Relaxed crystal structures

Ca3PbS4 (R-3m), relaxed in r2SCAN+rVV10:
{"group": "R-3m", "cell": {"a": 4.05, "c": 40.092}, "sites": [["Pb", "3a", 0, 0, 0], ["Ca", "3b", 0, 0, 0.5], ["Ca", "6c", 0, 0, 0.2478], ["S", "6c", 0, 0, 0.1261], ["S", "6c", 0, 0, 0.379]]}

BaBS3 (Pnnm), relaxed in r2SCAN+rVV10:
{"group": "Pnnm", "cell": {"a": 6.565, "b": 18.554, "c": 4.651}, "sites": [["Ba", "4g", 0.1695, 0.1443, 0], ["B", "4g", 0.1086, 0.3774, 0], ["S", "4g", 0.041, 0.7044, 0], ["S", "4g", 0.0813, 0.5485, 0], ["S", "4g", 0.373, 0.3948, 0]]}
